Relaxed structures from a DFT study of the aqueous cleavage of the Si-N bond of Si(NH2)3-N(CH3)2 (a cluster model of SiCN) by water (helped by H3PO4); 3 further explicit waters

They can include metastable forms and fragments. Learned potentials proposed many of the starting structures.

The reactants' complex (2 C, 23 H, 4 N, 8 O, 1 P and 1 Si atoms, singlet), relaxed in B3LYP-D4 in a continuum of water:
39
pbc="F F F"
C 0.947 1.801 -1.352
N 0.514 0.381 -1.202
C 1.634 -0.556 -1.525
Si -1.024 -0.061 -2.147
N -0.643 -0.18 -3.788
N -1.519 -1.574 -1.496
N -2.135 1.155 -1.692
O 2.83 -2.156 3.641
O 0.155 -1.919 3.286
P -0.414 -1.281 2.058
O 0.293 -0.05 1.512
O -1.938 -0.913 2.329
O -0.433 -2.401 0.916
O -2.775 1.235 1.102
O 3.028 0.11 1.951
O -0.482 2.483 2.045
H 0.18 2.465 -0.937
H 1.883 1.944 -0.797
H 1.112 2.027 -2.414
H 1.29 -1.591 -1.415
H 2.458 -0.371 -0.825
H 1.969 -0.381 -2.555
H -0.385 0.641 -4.333
H -0.239 -1.028 -4.182
H -2.49 -1.608 -1.178
H -0.793 -2.083 0.034
H -3.071 1.057 -2.093
H -1.856 2.133 -1.782
H 3.001 -1.99 4.581
H 1.844 -2.094 3.545
H -1.344 -2.4 -2.073
H -0.117 1.575 1.884
H -2.282 -0.107 1.816
H -2.074 1.843 1.434
H -2.578 1.159 0.135
H 3.122 -0.648 2.566
H 2.065 0.101 1.747
H 0.32 0.237 -0.176
H -0.055 3.045 1.381

The products' complex (2 C, 23 H, 4 N, 8 O, 1 P and 1 Si atoms, singlet), relaxed in B3LYP-D4 in a continuum of water:
39
pbc="F F F"
C -1.502 2.621 0.755
N -0.949 1.565 1.63
C -1.256 1.728 3.068
Si 1.955 0.385 -0.522
N 3.387 -0.456 -0.933
N 1.222 -1.193 0.32
N 2.709 2.025 -1.349
O 0.42 -3.159 -1.815
O -3.298 0.065 -0.774
P -2.31 -1.212 -0.478
O -3.163 -2.466 -0.454
O -1.612 -0.934 0.856
O -1.338 -1.148 -1.66
O 1.804 1.172 0.964
O -1.65 -4.748 -0.67
O 0.668 0.574 -1.541
H -1.092 3.595 1.055
H -2.595 2.631 0.85
H -1.222 2.4 -0.282
H -0.852 2.686 3.422
H -0.797 0.9 3.623
H -2.345 1.711 3.206
H 4.179 -0.043 -1.417
H 3.546 -1.436 -0.721
H 0.236 -1.073 0.625
H 1.762 -1.474 1.143
H 2.881 1.885 -2.35
H 2.056 2.813 -1.282
H 0.081 1.518 1.496
H 3.596 2.339 -0.94
H -1.29 0.612 1.305
H 2.23 2.034 1.076
H -0.084 -0.085 -1.55
H -3.979 0.174 -0.091
H -2.241 -3.96 -0.565
H -0.252 -2.422 -1.853
H 0.746 -3.263 -2.721
H 1.209 -1.995 -0.327
H -0.859 -4.366 -1.102

An intermediate (2 C, 23 H, 4 N, 8 O, 1 P and 1 Si atoms, singlet), relaxed in B3LYP-D4 in a continuum of water:
39
pbc="F F F"
C 0.213 1.933 -2.287
N 0.623 1.355 -0.977
C 1.525 2.303 -0.267
Si 1.236 -0.509 -1.101
N 1.165 -0.695 0.746
N 2.688 -0.046 -1.844
N 1.882 -2.392 -1.126
O -1.902 -0.508 3.756
O -4.209 1.001 0.228
P -2.726 0.31 0.166
O -2.708 -0.803 1.215
O -2.53 -0.227 -1.248
O -1.791 1.471 0.488
O -0.799 -2.679 1.081
O -0.142 -1.047 -1.788
O -0.06 1.219 2.506
H 1.09 2.043 -2.938
H -0.238 2.921 -2.121
H -0.519 1.276 -2.768
H 0.964 3.212 -0.008
H 1.918 1.853 0.651
H 2.365 2.579 -0.918
H 0.789 0.091 1.324
H 2.082 -0.921 1.148
H 2.909 0.901 -2.133
H -0.257 1.33 -0.413
H 1.967 -2.72 -2.093
H 1.216 -3.026 -0.673
H -1.595 -1.389 4.016
H 2.795 -2.551 -0.684
H -2.242 -0.619 2.825
H 0.529 -1.501 0.969
H 3.399 -0.702 -2.152
H -1.545 -2.016 1.124
H -0.828 -3.15 1.926
H -0.545 0.615 3.108
H -1.064 -0.67 -1.598
H -0.733 1.395 1.796
H -4.924 0.365 0.064

An intermediate (2 C, 23 H, 4 N, 8 O, 1 P and 1 Si atoms, singlet), relaxed in B3LYP-D4 in a continuum of water:
39
pbc="F F F"
C -0.09 0.888 -2.592
N -0.711 0.986 -1.246
C -1.721 2.074 -1.233
Si 0.592 0.809 0.241
N 1.684 0.619 1.869
N -0.914 0.3 1.383
N 0.313 2.683 0.747
O 1.939 1.364 -0.628
O 2.316 -2.134 1.255
P 1.968 -1.862 -0.22
O 3.089 -1.133 -0.957
O 0.715 -0.846 -0.166
O 1.451 -3.101 -0.944
O 0.042 -2.149 2.703
O -2.459 -1.232 -0.619
O -1.132 -3.596 -0.684
H -0.88 0.74 -3.342
H 0.6 0.039 -2.616
H 0.457 1.811 -2.814
H -1.242 3.038 -1.444
H -2.472 1.879 -2.012
H -2.23 2.116 -0.262
H 1.225 0.794 2.768
H 2.048 -0.354 1.899
H -1.281 1.008 2.025
H -1.261 0.115 -1.139
H 1.003 2.983 1.443
H -0.6 2.944 1.131
H 0.291 -2.111 3.637
H -3.263 -1.311 -1.151
H -2.006 -2.115 -0.676
H 2.502 1.234 1.83
H -1.713 -0.062 0.842
H 0.905 -2.22 2.205
H 2.498 0.601 -0.905
H 0.474 3.293 -0.062
H -0.617 -0.51 1.961
H -0.147 -3.42 -0.793
H -1.375 -4.16 -1.433

An intermediate (2 C, 23 H, 4 N, 8 O, 1 P and 1 Si atoms, singlet), relaxed in B3LYP-D4 in a continuum of water:
39
pbc="F F F"
C 1.016 1.866 1.582
N 1.42 1.045 0.407
C 2.882 1.178 0.181
Si 0.631 -0.794 0.417
N -0.294 -2.543 0.44
N 1.336 -1.174 -1.119
N 1.274 -1.135 1.982
O -0.048 0.337 -3.111
O -2.875 -1.199 -0.58
P -2.419 0.042 0.317
O -2.943 -0.202 1.703
O -0.836 -0.028 0.332
O -2.778 1.339 -0.359
O -0.567 2.469 -1.433
O -1.076 -0.612 3.69
O -2.402 -0.959 -3.153
H 1.583 1.551 2.467
H -0.055 1.743 1.768
H 1.236 2.923 1.379
H 3.168 2.238 0.231
H 3.43 0.623 0.955
H 3.158 0.795 -0.808
H 0.34 -3.348 0.409
H -0.941 -2.638 -0.35
H 2.253 -0.804 -1.356
H 0.944 1.484 -0.395
H 1.399 -2.104 2.266
H 2.036 -0.578 2.361
H -0.225 1.168 -2.61
H 0.434 -0.227 -2.454
H -2.714 -1.085 -1.57
H -0.868 -2.656 1.282
H 1.294 -2.14 -1.442
H -0.764 3.353 -1.774
H -1.414 2.132 -1.035
H -0.251 -0.754 3.176
H -1.762 -0.459 2.997
H -1.544 -0.449 -3.197
H -3.057 -0.4 -3.597

An intermediate (2 C, 23 H, 4 N, 8 O, 1 P and 1 Si atoms, singlet), relaxed in B3LYP-D4 in a continuum of water:
39
pbc="F F F"
C 0.394 0.955 -2.167
N 0.732 1.01 -0.716
C 1.635 2.157 -0.441
Si 1.212 -0.75 0.021
N 1.358 -0.043 1.732
N 2.552 -0.863 -1.002
N 1.674 -2.503 0.768
O -0.038 -2.119 3.076
O -2.732 -1.364 -0.893
P -1.861 -0.877 0.247
O -2.121 -1.582 1.568
O -0.331 -1.285 -0.184
O -1.843 0.652 0.389
O -0.615 1.91 2.374
O -3.031 -0.071 -3.204
O -2.936 2.231 -1.549
H 1.312 0.885 -2.763
H -0.143 1.872 -2.445
H -0.243 0.087 -2.368
H 1.178 3.079 -0.827
H 1.799 2.271 0.636
H 2.599 1.998 -0.941
H 0.751 0.786 1.934
H 2.32 0.217 1.978
H 2.823 -0.16 -1.681
H -0.175 1.193 -0.247
H 1.525 -3.237 0.068
H 1.082 -2.742 1.577
H -0.273 -2.246 4.006
H 2.648 -2.591 1.08
H -0.892 -1.926 2.582
H 1.037 -0.747 2.431
H 3.181 -1.66 -1.024
H -0.975 1.665 3.239
H -1.196 1.449 1.706
H -3.046 1.56 -2.255
H -3.901 -0.332 -3.538
H -2.541 1.698 -0.815
H -2.917 -0.58 -2.35

An intermediate (2 C, 23 H, 4 N, 8 O, 1 P and 1 Si atoms, singlet), relaxed in B3LYP-D4 in a continuum of water:
39
pbc="F F F"
C -0.513 0.592 2.823
N -0.964 0.322 1.439
C -2.132 1.173 1.113
Si 0.498 0.104 0.064
N -0.152 1.638 -0.987
N 1.646 1.266 0.843
N 1.738 -0.25 -1.431
O 1.083 -1.298 0.91
O -1.077 -3.279 -1.395
P -1.747 -1.961 -0.762
O -2.877 -1.588 -1.691
O -0.632 -0.861 -0.862
O -2.102 -2.203 0.685
O -2.468 0.903 -2.683
O 3.628 2.08 -0.856
O 1.212 -3.754 -0.102
H -0.182 1.634 2.912
H -1.347 0.421 3.52
H 0.315 -0.076 3.085
H -2.934 0.997 1.845
H -2.509 0.934 0.113
H -1.849 2.234 1.158
H -0.415 2.448 -0.42
H -0.971 1.403 -1.578
H 2.118 0.916 1.677
H 1.244 -2.837 0.292
H 2.137 -1.185 -1.315
H 2.526 0.408 -1.484
H -2.666 -0.005 -2.329
H 1.744 -1.145 1.597
H 4.48 1.827 -0.473
H 0.575 1.986 -1.618
H 1.228 2.155 1.121
H -3.26 1.426 -2.49
H -1.331 -0.646 1.432
H 1.274 -0.253 -2.344
H 2.939 1.814 -0.166
H 1.968 -3.802 -0.705
H -0.224 -3.537 -0.938

An intermediate (2 C, 23 H, 4 N, 8 O, 1 P and 1 Si atoms, singlet), relaxed in B3LYP-D4 in a continuum of water:
39
pbc="F F F"
C -2.427 2.29 -1.109
N -1.67 1.014 -1.12
C -2.486 -0.052 -1.756
Si -0.782 0.476 0.598
N -2.279 0.369 1.405
N 0.158 -0.031 2.284
N 0.274 1.882 0.52
O 0.757 1.088 -2.794
O 4.663 -0.189 -0.695
P 3.229 -0.066 -0.294
O 2.971 -0.664 1.175
O 2.198 -0.67 -1.236
O 2.892 1.474 -0.062
O 2.551 -3.249 1.399
O -0.134 -3.343 0.992
O -0.18 -0.895 -0.129
H -2.679 2.583 -2.139
H -3.358 2.162 -0.541
H -1.836 3.088 -0.645
H -3.379 -0.249 -1.148
H -2.804 0.274 -2.757
H -1.893 -0.967 -1.837
H -2.374 0.117 2.383
H -3.18 0.551 0.976
H 0.086 0.649 3.047
H 1.159 -0.173 2.089
H 0.054 2.612 -0.155
H 0.437 2.346 1.415
H 0.588 0.66 -3.646
H 1.904 1.624 0.138
H -0.854 1.144 -1.747
H 1.574 -3.358 1.257
H 0.721 -0.837 -0.564
H 2.972 -3.776 0.703
H 2.847 -1.664 1.213
H 1.326 0.45 -2.297
H -0.626 -3.314 1.827
H -0.189 -0.922 2.651
H -0.229 -2.435 0.601
